Relaxed point defects in GaInN2 (R3m)

Each is one defect in a periodic cell, named by the atoms that it adds and removes. Nearby atoms may have rearranged, and its site needn't be the most stable one. Unless it was free, the lattice is the bulk crystal's, which may come from another functional.

One N vacancy (Ga16In16N31, charge +3), relaxed in r2SCAN:
63
Lattice="6.7088 -3.8733 -5.5231 0 7.7467 -5.5231 6.7088 3.8733 5.5231" pbc="T T T"
Ga 6.709 3.877 -11.025
N 6.707 3.865 -9.11
In 5.043 2.906 -8.263
In 8.372 2.907 -8.263
In 6.707 5.787 -8.264
In 6.706 0.028 -8.235
In 3.378 5.785 -8.231
In 10.034 5.783 -8.231
N 6.708 0 -6.092
N 5.033 2.911 -6.088
N 8.385 2.91 -6.089
N 3.352 5.817 -6.09
N 6.709 5.811 -6.091
N 10.064 5.817 -6.09
Ga 5.096 -0.992 -5.488
Ga 8.32 -0.993 -5.488
Ga 3.369 1.95 -5.49
Ga 6.709 1.926 -5.534
Ga 10.048 1.95 -5.488
Ga 1.685 4.917 -5.486
Ga 5.019 4.853 -5.533
Ga 8.398 4.852 -5.533
Ga 11.731 4.917 -5.486
Ga 3.297 7.708 -5.486
Ga 6.708 7.731 -5.491
Ga 10.119 7.709 -5.486
N 5.03 -0.994 -3.578
N 8.384 -0.994 -3.578
N 3.354 1.931 -3.584
N 6.707 1.87 -3.577
N 10.06 1.932 -3.583
N 1.664 4.844 -3.576
N 11.749 4.844 -3.575
N 4.986 4.863 -3.578
N 8.43 4.863 -3.578
N 3.34 7.744 -3.575
N 6.707 7.74 -3.585
N 10.074 7.745 -3.575
In 6.708 3.863 -3.131
In 5.006 0.935 -2.759
In 8.408 0.936 -2.759
In 1.683 0.967 -2.765
In 11.731 0.968 -2.763
In 3.324 3.859 -2.758
In 10.09 3.859 -2.757
In 5.024 6.801 -2.757
In 8.39 6.8 -2.757
In 6.707 9.667 -2.763
N 5.005 0.927 -0.587
N 8.411 0.926 -0.588
N 1.667 0.967 -0.599
N 11.75 0.967 -0.597
N 3.301 3.878 -0.586
N 10.115 3.877 -0.586
N 5.006 6.833 -0.584
N 8.411 6.833 -0.585
N 6.708 9.701 -0.597
Ga 4.605 2.663 0.139
Ga 8.81 2.663 0.137
Ga 6.708 6.305 0.139
N 5.025 2.897 1.933
N 8.387 2.897 1.93
N 6.706 5.809 1.928

One N vacancy (Ga16In16N31, charge -3), loosely relaxed in r2SCAN:
63
Lattice="6.7088 -3.8733 -5.5231 0 7.7467 -5.5231 6.7088 3.8733 5.5231" pbc="T T T"
N 6.708 3.86 -9.116
In 8.381 2.891 -8.252
In 5.037 2.892 -8.25
In 6.707 5.789 -8.241
N 6.711 0.025 -6.087
N 5.052 2.927 -6.09
N 8.357 2.929 -6.09
N 3.363 5.798 -6.107
N 6.707 5.798 -6.088
N 10.055 5.793 -6.106
Ga 5.09 -0.963 -5.494
Ga 8.33 -0.964 -5.496
Ga 3.386 1.946 -5.498
Ga 10.022 1.952 -5.496
Ga 1.688 4.853 -5.518
Ga 11.727 4.858 -5.516
Ga 3.342 7.716 -5.506
Ga 6.71 7.734 -5.502
Ga 10.078 7.706 -5.5
Ga 6.706 1.974 -5.434
Ga 5.062 4.831 -5.443
Ga 8.352 4.832 -5.443
N 5.047 -0.982 -3.568
N 8.369 -0.983 -3.57
N 3.358 1.944 -3.575
N 10.053 1.945 -3.573
N 1.678 4.837 -3.59
N 11.74 4.838 -3.589
N 3.341 7.734 -3.578
N 10.078 7.734 -3.574
N 6.705 7.751 -3.576
N 6.706 2.001 -3.516
N 5.119 4.8 -3.526
N 8.305 4.811 -3.528
In 5.037 6.748 -2.753
In 8.378 6.756 -2.751
In 5.045 0.978 -2.736
In 8.367 0.976 -2.733
In 3.395 3.884 -2.737
In 10.024 3.886 -2.734
In 6.726 3.8 -2.179
N 4.997 0.885 -0.573
N 8.429 0.855 -0.571
N 1.662 0.964 -0.604
N 11.754 0.962 -0.597
N 3.18 3.92 -0.576
N 10.244 3.919 -0.574
N 4.966 6.836 -0.585
N 8.432 6.821 -0.583
N 6.709 9.697 -0.629
Ga 4.922 2.928 -0.153
Ga 8.497 2.904 -0.18
Ga 6.688 5.857 -0.074
Ga 6.709 11.615 0.001
N 5.015 2.915 1.832
N 8.397 2.911 1.816
N 6.703 5.8 1.87
In 6.708 1.965 2.688
In 5.027 4.837 2.734
In 8.382 4.832 2.723
In 3.364 1.936 2.757
In 10.049 1.939 2.754
In 6.709 7.729 2.773

One N vacancy (Ga16In16N31, charge +1), loosely relaxed in r2SCAN:
63
Lattice="6.7088 -3.8733 -5.5231 0 7.7467 -5.5231 6.7088 3.8733 5.5231" pbc="T T T"
In 6.708 0.003 -8.267
In 5.151 2.976 -8.275
In 8.267 2.977 -8.275
In 6.709 5.662 -8.282
In 3.355 5.807 -8.264
In 10.061 5.808 -8.263
N 6.71 0.007 -6.099
N 5.041 2.914 -6.099
N 8.379 2.914 -6.098
N 3.357 5.816 -6.096
N 6.71 5.802 -6.102
N 10.063 5.815 -6.096
Ga 5.046 -0.952 -5.492
Ga 8.373 -0.952 -5.491
Ga 3.363 1.945 -5.503
Ga 6.71 1.941 -5.487
Ga 10.056 1.945 -5.503
Ga 5.035 4.847 -5.488
Ga 8.384 4.847 -5.488
Ga 1.692 4.852 -5.495
Ga 11.727 4.851 -5.494
Ga 3.359 7.736 -5.495
Ga 6.71 7.736 -5.503
Ga 10.06 7.736 -5.495
N 5.072 -1.025 -3.569
N 8.346 -1.023 -3.569
N 3.379 1.95 -3.571
N 6.708 1.926 -3.568
N 10.037 1.95 -3.571
N 5.025 4.844 -3.568
N 8.39 4.844 -3.568
N 1.652 4.907 -3.57
N 11.764 4.906 -3.569
N 3.289 7.737 -3.568
N 6.708 7.719 -3.57
N 10.128 7.736 -3.569
In 1.693 0.976 -2.786
In 11.723 0.977 -2.787
In 5.047 0.935 -2.739
In 8.37 0.936 -2.738
In 3.335 3.9 -2.74
In 6.708 3.868 -2.747
In 10.08 3.9 -2.739
In 5 6.778 -2.739
In 8.417 6.779 -2.74
N 1.669 0.97 -0.58
N 5.024 0.963 -0.564
N 8.395 0.964 -0.564
N 11.75 0.97 -0.58
N 3.342 3.875 -0.564
N 6.71 3.877 -0.573
N 10.077 3.875 -0.564
N 5.029 6.795 -0.564
N 8.391 6.795 -0.565
N 6.709 9.699 -0.583
Ga 5.029 2.905 0.016
Ga 8.39 2.906 0.016
Ga 6.71 5.816 0.015
N 5.022 2.901 1.944
N 8.394 2.9 1.944
N 6.708 5.817 1.944
In 6.708 1.919 2.735
Ga 6.709 3.878 5.281

One N vacancy (Ga16In16N31, charge -1), loosely relaxed in r2SCAN:
63
Lattice="6.7088 -3.8733 -5.5231 0 7.7467 -5.5231 6.7088 3.8733 5.5231" pbc="T T T"
Ga 6.708 3.876 -11.037
N 6.706 3.874 -9.114
In 5.037 2.907 -8.256
In 8.376 2.906 -8.255
In 3.367 5.803 -8.254
In 6.707 5.801 -8.257
In 10.046 5.803 -8.256
N 6.708 0.022 -6.086
N 5.04 2.907 -6.089
N 8.378 2.908 -6.088
N 3.378 5.802 -6.086
N 6.709 5.802 -6.089
N 10.04 5.804 -6.086
Ga 5.066 -0.979 -5.507
Ga 8.35 -0.979 -5.507
Ga 3.36 1.953 -5.508
Ga 10.057 1.952 -5.508
Ga 5.065 4.818 -5.452
Ga 8.353 4.818 -5.452
Ga 1.689 4.869 -5.507
Ga 11.728 4.869 -5.506
Ga 3.327 7.714 -5.506
Ga 6.708 7.728 -5.507
Ga 10.089 7.717 -5.507
Ga 6.709 1.974 -5.45
N 5.034 -0.974 -3.587
N 8.378 -0.973 -3.587
N 3.353 1.93 -3.589
N 10.061 1.93 -3.589
N 1.669 4.85 -3.583
N 11.744 4.85 -3.582
N 3.339 7.75 -3.586
N 6.707 7.748 -3.592
N 10.074 7.751 -3.587
N 6.707 2.028 -3.518
N 5.081 4.811 -3.52
N 8.332 4.812 -3.521
In 5.049 0.976 -2.772
In 8.366 0.977 -2.773
In 3.354 3.873 -2.775
In 10.058 3.874 -2.775
In 5.025 6.773 -2.763
In 8.39 6.774 -2.763
In 6.707 3.899 -2.372
N 5.006 0.903 -0.598
N 8.409 0.907 -0.597
N 1.669 0.966 -0.605
N 11.748 0.967 -0.607
N 3.312 3.875 -0.591
N 10.104 3.877 -0.592
N 4.984 6.841 -0.595
N 8.437 6.843 -0.596
N 6.708 9.699 -0.601
Ga 6.711 5.944 -0.08
Ga 4.854 2.771 -0.003
Ga 8.563 2.775 0.002
N 6.707 5.804 1.847
N 5.025 2.9 1.89
N 8.388 2.902 1.894
In 6.707 1.932 2.748
In 5.043 4.848 2.734
In 8.372 4.85 2.737
In 6.707 7.731 2.768

One N vacancy (Ga16In16N31, charge +2, atomic moments summing to 0.5 μB), relaxed in r2SCAN:
63
Lattice="6.7088 -3.8733 -5.5231 0 7.7467 -5.5231 6.7088 3.8733 5.5231" pbc="T T T"
Ga 6.708 3.876 -11.03
N 6.707 3.866 -9.113
In 5.039 2.906 -8.263
In 8.375 2.906 -8.263
In 6.707 5.791 -8.264
In 6.707 0.029 -8.239
In 3.374 5.789 -8.244
In 10.039 5.789 -8.243
N 6.708 0.014 -6.088
N 5.032 2.908 -6.094
N 8.386 2.908 -6.094
N 3.365 5.807 -6.089
N 6.708 5.809 -6.095
N 10.051 5.807 -6.089
Ga 5.083 -0.985 -5.497
Ga 8.333 -0.985 -5.498
Ga 3.368 1.947 -5.499
Ga 10.049 1.946 -5.499
Ga 6.708 1.962 -5.49
Ga 5.05 4.832 -5.492
Ga 8.366 4.832 -5.492
Ga 1.689 4.903 -5.497
Ga 11.727 4.903 -5.498
Ga 3.312 7.712 -5.497
Ga 6.708 7.73 -5.5
Ga 10.104 7.712 -5.497
N 5.03 -0.989 -3.584
N 8.383 -0.989 -3.584
N 3.351 1.929 -3.591
N 6.707 1.935 -3.555
N 10.064 1.929 -3.591
N 1.665 4.845 -3.583
N 5.036 4.831 -3.557
N 8.378 4.831 -3.556
N 11.748 4.845 -3.584
N 3.342 7.744 -3.583
N 6.707 7.742 -3.591
N 10.072 7.745 -3.583
In 5.024 0.95 -2.775
In 8.39 0.95 -2.775
In 3.341 3.868 -2.775
In 10.073 3.867 -2.775
In 5.024 6.781 -2.774
In 8.39 6.78 -2.774
In 6.707 9.669 -2.772
In 6.707 3.866 -2.714
N 5.006 0.922 -0.597
N 8.41 0.923 -0.598
N 1.667 0.966 -0.602
N 11.75 0.965 -0.602
N 3.302 3.877 -0.598
N 10.115 3.878 -0.598
N 5.006 6.828 -0.595
N 8.411 6.829 -0.594
N 6.708 9.698 -0.603
Ga 4.696 2.711 0.082
Ga 8.719 2.713 0.082
Ga 6.709 6.22 0.095
N 5.027 2.898 1.915
N 8.387 2.898 1.914
N 6.706 5.814 1.919
In 5.024 4.84 2.753
In 8.391 4.84 2.752

One N vacancy (Ga16In16N31, charge -2, atomic moments summing to 0.6 μB), loosely relaxed in r2SCAN:
63
Lattice="6.7088 -3.8733 -5.5231 0 7.7467 -5.5231 6.7088 3.8733 5.5231" pbc="T T T"
Ga 6.708 3.873 -11.042
N 6.707 3.868 -9.115
In 5.037 2.9 -8.253
In 8.377 2.901 -8.253
In 3.351 5.808 -8.277
In 10.064 5.808 -8.276
In 6.707 5.794 -8.247
N 6.709 0.024 -6.084
N 5.047 2.917 -6.088
N 8.368 2.917 -6.087
N 3.372 5.8 -6.098
N 6.708 5.799 -6.085
N 10.046 5.8 -6.096
Ga 5.075 -0.968 -5.501
Ga 8.342 -0.969 -5.501
Ga 3.375 1.949 -5.503
Ga 10.04 1.95 -5.502
Ga 1.689 4.864 -5.513
Ga 11.727 4.864 -5.513
Ga 3.336 7.716 -5.506
Ga 6.709 7.732 -5.505
Ga 10.081 7.715 -5.505
Ga 6.708 1.974 -5.439
Ga 5.064 4.823 -5.444
Ga 8.352 4.823 -5.443
N 5.041 -0.979 -3.577
N 8.374 -0.98 -3.578
N 3.355 1.935 -3.581
N 10.058 1.935 -3.58
N 1.671 4.846 -3.587
N 11.742 4.845 -3.587
N 3.34 7.741 -3.581
N 6.707 7.748 -3.583
N 10.074 7.74 -3.58
N 6.708 2.014 -3.513
N 5.097 4.806 -3.518
N 8.317 4.806 -3.516
In 5.047 0.974 -2.754
In 8.368 0.973 -2.752
In 3.369 3.879 -2.758
In 10.046 3.879 -2.756
In 13.416 3.859 -2.751
In 5.031 6.762 -2.756
In 8.383 6.763 -2.755
In 6.707 3.852 -2.278
N 5 0.888 -0.587
N 8.419 0.883 -0.584
N 1.665 0.966 -0.604
N 11.751 0.966 -0.602
N 3.242 3.897 -0.585
N 10.177 3.899 -0.585
N 4.977 6.837 -0.588
N 8.438 6.835 -0.588
N 6.708 9.698 -0.618
Ga 8.509 2.849 -0.093
Ga 4.908 2.851 -0.093
Ga 6.705 5.901 -0.072
N 5.022 2.906 1.852
N 8.392 2.904 1.853
N 6.706 5.804 1.863
In 6.706 1.95 2.716
In 5.037 4.837 2.733
In 8.377 4.836 2.73

One Ga vacancy (Ga15In16N32, charge -3), loosely relaxed in r2SCAN:
63
Lattice="6.7088 -3.8733 -5.5231 0 7.7467 -5.5231 6.7088 3.8733 5.5231" pbc="T T T"
N 6.71 3.856 -9.097
In 6.709 -0.003 -8.27
In 5.064 2.92 -8.318
In 8.356 2.919 -8.319
In 3.354 5.807 -8.267
In 6.709 5.758 -8.332
In 10.065 5.806 -8.268
N 6.711 0.009 -6.095
N 5.031 2.908 -6.099
N 8.391 2.907 -6.099
N 3.362 5.816 -6.092
N 6.71 5.816 -6.105
N 10.058 5.815 -6.093
Ga 3.362 1.944 -5.502
Ga 6.71 1.939 -5.511
Ga 10.06 1.945 -5.502
Ga 5.035 4.846 -5.511
Ga 8.385 4.845 -5.512
Ga 6.711 7.743 -5.503
N 5.023 -0.951 -3.575
N 8.395 -0.95 -3.575
N 3.366 1.936 -3.593
N 6.709 1.932 -3.58
N 10.054 1.936 -3.593
N 1.697 4.818 -3.572
N 5.035 4.839 -3.579
N 8.384 4.838 -3.58
N 11.721 4.819 -3.572
N 3.382 7.739 -3.572
N 6.71 7.734 -3.591
N 10.038 7.739 -3.571
In 6.71 3.867 -2.751
In 1.679 0.964 -2.693
In 5.025 0.968 -2.73
In 8.394 0.969 -2.729
In 11.742 0.965 -2.694
In 3.359 3.856 -2.73
In 10.06 3.856 -2.73
In 5.044 6.778 -2.728
In 8.376 6.778 -2.728
In 6.71 9.68 -2.697
N 1.959 1.133 -0.652
N 11.463 1.133 -0.652
N 6.71 9.367 -0.652
N 5.09 0.982 -0.571
N 8.333 0.982 -0.57
N 3.393 3.923 -0.571
N 6.711 3.883 -0.581
N 10.03 3.923 -0.571
N 5.014 6.738 -0.568
N 8.409 6.738 -0.568
Ga 3.363 0.043 0.014
Ga 10.06 0.042 0.015
Ga 1.715 2.895 0.013
Ga 5.037 2.912 0.029
Ga 8.385 2.912 0.029
Ga 11.707 2.894 0.012
Ga 6.712 5.815 0.03
Ga 5.061 8.701 0.015
Ga 8.359 8.701 0.015
N 5.041 2.908 1.947
N 8.379 2.908 1.948
N 6.711 5.798 1.949

One Ga vacancy (Ga15In16N32, charge -2, atomic moments summing to 0.7 μB), relaxed in r2SCAN:
63
Lattice="6.7088 -3.8733 -5.5231 0 7.7467 -5.5231 6.7088 3.8733 5.5231" pbc="T T T"
N 6.71 3.873 -8.821
In 6.709 -0.01 -8.267
In 3.35 5.809 -8.266
In 10.07 5.81 -8.266
N 6.711 0.008 -6.099
N 5.028 2.906 -6.11
N 8.393 2.905 -6.111
N 3.362 5.815 -6.097
N 6.71 5.822 -6.107
N 10.059 5.815 -6.097
Ga 3.347 1.933 -5.504
Ga 6.71 1.935 -5.518
Ga 5.032 4.847 -5.517
Ga 8.389 4.847 -5.517
N 5.016 -0.948 -3.584
N 8.404 -0.948 -3.584
N 3.354 1.931 -3.596
N 6.71 1.934 -3.591
N 10.066 1.931 -3.596
N 1.69 4.811 -3.584
N 5.033 4.841 -3.589
N 8.386 4.84 -3.59
N 11.729 4.812 -3.584
N 3.385 7.746 -3.584
N 6.71 7.749 -3.598
N 10.034 7.746 -3.583
In 6.71 -1.881 -2.77
In 6.71 3.871 -2.756
In 1.726 6.747 -2.78
In 11.693 6.747 -2.778
In 1.669 0.959 -2.692
In 5.021 0.982 -2.74
In 8.4 0.983 -2.739
In 11.75 0.959 -2.693
In 3.364 3.85 -2.741
In 10.055 3.849 -2.741
In 5.057 6.78 -2.737
In 8.362 6.779 -2.738
In 6.71 9.691 -2.699
N 5.086 0.982 -0.58
N 8.336 0.982 -0.579
N 1.945 1.125 -0.638
N 11.477 1.124 -0.638
N 3.389 3.918 -0.581
N 6.711 3.88 -0.586
N 10.033 3.918 -0.58
N 5.014 6.732 -0.577
N 8.408 6.732 -0.578
N 6.71 9.365 -0.65
Ga 3.371 0.042 0.004
Ga 6.71 0.014 0.02
Ga 10.05 0.041 0.004
Ga 1.718 2.899 0.005
Ga 5.04 2.912 0.025
Ga 8.382 2.912 0.025
Ga 11.704 2.899 0.004
Ga 3.366 5.806 0.018
Ga 6.711 5.808 0.026
Ga 5.066 8.692 0.001
Ga 8.355 8.692 0.001
N 5.039 2.908 1.944
N 8.381 2.908 1.945
N 6.71 5.796 1.948

One In vacancy (Ga16In15N32, charge -3), relaxed in r2SCAN:
63
Lattice="6.7088 -3.8733 -5.5231 0 7.7467 -5.5231 6.7088 3.8733 5.5231" pbc="T T T"
Ga 6.71 3.875 -11.025
N 6.709 3.869 -9.1
In 6.708 0.002 -8.263
In 3.365 5.799 -8.268
In 10.053 5.797 -8.268
N 6.711 0.005 -6.103
N 5.023 2.905 -6.132
N 8.397 2.904 -6.131
N 3.35 5.815 -6.111
N 6.711 5.822 -6.129
N 10.069 5.815 -6.11
Ga 5.028 -0.946 -5.496
Ga 8.393 -0.947 -5.496
Ga 3.353 1.937 -5.508
Ga 10.067 1.937 -5.508
Ga 1.691 4.828 -5.497
Ga 5.059 4.826 -5.451
Ga 8.361 4.826 -5.45
Ga 11.728 4.827 -5.498
Ga 3.375 7.741 -5.497
Ga 6.71 7.747 -5.504
Ga 10.046 7.742 -5.496
Ga 6.71 1.977 -5.448
N 5.024 -0.94 -3.571
N 8.394 -0.941 -3.57
N 3.339 1.922 -3.583
N 10.08 1.921 -3.584
N 6.709 2.014 -3.592
N 1.692 4.813 -3.573
N 5.085 4.791 -3.6
N 8.333 4.792 -3.599
N 11.724 4.813 -3.574
N 3.384 7.733 -3.572
N 10.033 7.734 -3.572
N 6.709 7.75 -3.58
In 6.709 -1.917 -2.764
In 5.096 1.063 -2.763
In 8.322 1.063 -2.764
In 3.463 3.873 -2.764
In 9.954 3.872 -2.764
In 5.082 6.658 -2.766
In 8.336 6.659 -2.764
In 1.699 6.76 -2.765
In 11.718 6.759 -2.766
In 1.675 0.958 -2.746
In 11.744 0.958 -2.746
In 6.709 9.675 -2.748
N 1.682 0.975 -0.565
N 5.031 0.973 -0.574
N 8.391 0.973 -0.575
N 11.739 0.975 -0.565
N 3.356 3.872 -0.577
N 10.065 3.873 -0.577
N 5.038 6.781 -0.578
N 8.383 6.781 -0.577
N 6.71 9.682 -0.567
N 6.71 3.872 -0.439
Ga 5.094 2.939 0.01
Ga 8.326 2.939 0.009
Ga 6.71 5.739 0.012
N 5.017 2.888 1.963
N 8.4 2.889 1.963
N 6.709 5.819 1.966

One In vacancy (Ga16In15N32, charge -1, atomic moments summing to 1.4 μB), loosely relaxed in r2SCAN:
63
Lattice="6.7088 -3.8733 -5.5231 0 7.7467 -5.5231 6.7088 3.8733 5.5231" pbc="T T T"
Ga 6.71 3.87 -11.024
N 6.709 3.861 -9.101
In 6.708 -0.006 -8.253
In 3.367 5.806 -8.268
In 10.051 5.806 -8.268
N 6.71 0.002 -6.093
N 5.023 2.897 -6.132
N 8.398 2.896 -6.132
N 3.364 5.8 -6.092
N 6.71 5.811 -6.135
N 10.057 5.8 -6.092
Ga 5.032 -0.959 -5.492
Ga 8.388 -0.959 -5.492
Ga 3.354 1.931 -5.502
Ga 10.066 1.93 -5.502
Ga 6.71 1.964 -5.454
Ga 1.689 4.825 -5.488
Ga 5.071 4.81 -5.54
Ga 8.349 4.809 -5.539
Ga 11.73 4.825 -5.488
Ga 3.377 7.745 -5.498
Ga 10.043 7.744 -5.498
Ga 6.71 7.75 -5.51
N 5.024 -0.938 -3.569
N 8.393 -0.939 -3.569
N 3.349 1.912 -3.583
N 10.069 1.912 -3.583
N 6.709 2.092 -3.59
N 1.709 4.805 -3.563
N 11.707 4.805 -3.563
N 4.994 4.865 -3.641
N 8.422 4.864 -3.641
N 3.382 7.725 -3.569
N 6.709 7.75 -3.584
N 10.035 7.726 -3.569
In 6.708 -1.921 -2.781
In 5.114 1.06 -2.772
In 8.304 1.06 -2.772
In 1.69 6.756 -2.767
In 11.727 6.757 -2.767
In 1.68 0.953 -2.743
In 11.738 0.953 -2.742
In 3.425 3.831 -2.732
In 9.992 3.831 -2.733
In 5.075 6.738 -2.73
In 8.343 6.737 -2.73
In 6.709 9.681 -2.742
N 1.686 0.964 -0.563
N 5.033 0.97 -0.579
N 8.388 0.97 -0.58
N 11.735 0.964 -0.563
N 3.362 3.867 -0.571
N 10.059 3.867 -0.57
N 5.042 6.775 -0.567
N 8.379 6.775 -0.567
N 6.71 9.671 -0.56
N 6.711 3.878 -0.428
Ga 5.064 2.913 0.01
Ga 8.356 2.912 0.01
Ga 6.71 5.773 0.027
N 5.024 2.887 1.957
N 8.394 2.887 1.957
N 6.709 5.81 1.967

One In vacancy (Ga16In15N32, charge -2, atomic moments summing to 0.7 μB), loosely relaxed in r2SCAN:
63
Lattice="6.7088 -3.8733 -5.5231 0 7.7467 -5.5231 6.7088 3.8733 5.5231" pbc="T T T"
Ga 6.711 3.87 -11.027
N 6.709 3.857 -9.102
In 6.709 0 -8.261
In 3.365 5.799 -8.268
In 10.052 5.8 -8.267
N 6.711 0.004 -6.101
N 5.027 2.902 -6.132
N 8.394 2.905 -6.13
N 3.361 5.804 -6.099
N 6.712 5.821 -6.145
N 10.063 5.805 -6.1
Ga 5.027 -0.952 -5.498
Ga 8.394 -0.952 -5.498
Ga 3.355 1.935 -5.504
Ga 10.063 1.936 -5.502
Ga 1.694 4.82 -5.49
Ga 5.071 4.824 -5.517
Ga 8.354 4.827 -5.508
Ga 11.727 4.82 -5.49
Ga 3.379 7.744 -5.497
Ga 10.042 7.744 -5.498
Ga 6.71 7.752 -5.508
Ga 6.71 1.967 -5.445
N 5.022 -0.946 -3.574
N 8.396 -0.945 -3.574
N 3.352 1.919 -3.581
N 10.066 1.921 -3.58
N 6.706 2.039 -3.585
N 1.722 4.802 -3.561
N 5.062 4.844 -3.637
N 8.344 4.842 -3.631
N 11.697 4.801 -3.561
N 3.385 7.723 -3.568
N 10.034 7.726 -3.57
N 6.709 7.76 -3.581
In 6.71 -1.923 -2.783
In 5.107 1.048 -2.761
In 8.31 1.051 -2.762
In 1.695 6.755 -2.763
In 11.722 6.754 -2.766
In 1.679 0.961 -2.746
In 11.738 0.962 -2.746
In 3.476 3.847 -2.743
In 9.936 3.853 -2.745
In 5.084 6.711 -2.742
In 8.337 6.708 -2.744
In 6.709 9.687 -2.74
N 1.686 0.968 -0.563
N 5.033 0.971 -0.573
N 8.388 0.971 -0.574
N 11.737 0.968 -0.563
N 3.363 3.874 -0.574
N 10.059 3.874 -0.575
N 5.037 6.775 -0.571
N 8.384 6.776 -0.571
N 6.711 9.67 -0.556
N 6.71 3.872 -0.454
Ga 5.099 2.936 0.015
Ga 8.322 2.937 0.013
Ga 6.71 5.733 0.019
N 5.016 2.89 1.969
N 8.401 2.89 1.967
N 6.709 5.82 1.97

One interstitial N atom (Ga16In16N33, charge +1, atomic moments summing to 1.5 μB), loosely relaxed in r2SCAN:
65
Lattice="6.7088 -3.8733 -5.5231 0 7.7467 -5.5231 6.7088 3.8733 5.5231" pbc="T T T"
N 6.702 3.907 -9.079
In 8.381 2.922 -8.263
N 6.68 0.027 -6.118
N 5.013 2.921 -6.119
N 8.345 2.915 -6.096
N 3.437 5.847 -6.101
N 6.681 5.816 -6.113
N 9.923 5.818 -6.104
Ga 5.007 -0.929 -5.501
Ga 8.375 -0.893 -5.501
Ga 3.354 1.942 -5.504
Ga 9.994 1.912 -5.489
Ga 6.674 1.951 -5.504
Ga 11.395 4.685 -5.454
Ga 5.058 4.848 -5.501
Ga 8.296 4.844 -5.494
Ga 10.038 7.757 -5.496
Ga 6.771 -3.587 -5.43
Ga 1.923 4.791 -5.434
N 5 -0.957 -3.586
N 8.348 -0.943 -3.583
N 3.331 1.941 -3.588
N 6.683 1.946 -3.586
N 10.034 1.948 -3.57
N 5.015 4.834 -3.583
N 8.36 4.844 -3.574
N 11.702 4.845 -3.593
N 1.68 4.852 -3.558
N 6.69 7.677 -3.627
N 3.349 7.765 -3.576
N 10.043 7.758 -3.58
In 5.011 0.979 -2.76
In 13.397 3.887 -2.768
In 11.725 6.79 -2.769
In 6.678 -1.898 -2.734
In 10.017 -1.918 -2.749
In 1.657 0.983 -2.745
In 8.357 0.986 -2.743
In 11.719 0.988 -2.747
In 3.352 3.863 -2.737
In 6.689 3.874 -2.744
In 10.025 3.875 -2.726
In 5.005 6.763 -2.746
In 8.377 6.779 -2.748
In 10.042 9.691 -2.745
N 6.096 9.454 -0.971
N 5.038 1.005 -0.588
N 8.373 0.992 -0.574
N 11.739 0.995 -0.572
N 1.728 1.076 -0.578
N 3.317 3.902 -0.593
N 6.693 3.903 -0.575
N 10.048 3.896 -0.577
N 4.947 6.715 -0.577
N 8.379 6.806 -0.573
N 7.192 9.978 -0.492
Ga 3.382 0.045 0.029
Ga 6.699 -0.016 -0.023
Ga 8.383 2.936 -0.005
Ga 4.982 2.955 -0.032
Ga 6.676 5.832 0.03
N 8.376 2.925 1.93
N 4.935 2.959 1.882
N 6.689 5.821 1.945
In 6.634 1.923 2.411

One interstitial N atom (Ga16In16N33, charge +3), loosely relaxed in r2SCAN:
65
Lattice="6.7088 -3.8733 -5.5231 0 7.7467 -5.5231 6.7088 3.8733 5.5231" pbc="T T T"
N 6.687 3.906 -9.091
In 8.372 2.918 -8.269
In 3.355 5.813 -8.272
In 10.01 5.819 -8.266
N 6.684 0.038 -6.114
N 5.02 2.916 -6.111
N 8.346 2.914 -6.104
N 3.418 5.822 -6.098
N 6.685 5.809 -6.086
N 9.949 5.815 -6.093
Ga 4.996 -0.875 -5.488
Ga 8.372 -0.86 -5.48
Ga 3.386 1.909 -5.481
Ga 9.974 1.905 -5.477
Ga 6.679 1.954 -5.493
Ga 5.084 4.825 -5.48
Ga 8.289 4.826 -5.479
Ga 6.69 7.72 -5.546
Ga 3.361 7.78 -5.47
Ga 10.024 7.77 -5.473
Ga 6.702 -3.283 -5.35
Ga 2.146 4.597 -5.356
Ga 11.239 4.587 -5.377
N 5.015 -0.949 -3.572
N 8.348 -0.947 -3.569
N 3.338 1.944 -3.567
N 6.682 1.947 -3.576
N 10.027 1.947 -3.565
N 1.674 4.84 -3.568
N 5.007 4.833 -3.567
N 8.359 4.835 -3.564
N 11.697 4.843 -3.586
N 6.686 7.665 -3.598
N 3.333 7.761 -3.566
N 10.037 7.756 -3.568
In 13.39 3.877 -2.76
In 11.709 6.789 -2.756
In 6.681 -1.879 -2.691
In 1.652 1 -2.747
In 5.019 0.984 -2.733
In 8.348 0.989 -2.73
In 11.71 1.004 -2.739
In 3.365 3.853 -2.696
In 6.686 3.868 -2.729
In 10.011 3.863 -2.701
In 4.986 6.763 -2.745
In 8.384 6.763 -2.739
N 6.239 9.519 -0.852
N 5.016 0.995 -0.557
N 8.364 0.988 -0.556
N 1.689 1.067 -0.575
N 11.702 1.05 -0.567
N 3.317 3.903 -0.567
N 6.686 3.895 -0.556
N 10.051 3.902 -0.567
N 4.959 6.734 -0.575
N 8.404 6.758 -0.568
N 7.142 9.949 -0.309
Ga 8.399 2.945 -0.015
Ga 4.971 2.954 -0.017
Ga 6.682 5.812 0.048
N 8.415 2.945 1.933
N 4.938 2.958 1.927
N 6.681 5.82 1.951
In 6.67 1.932 2.226
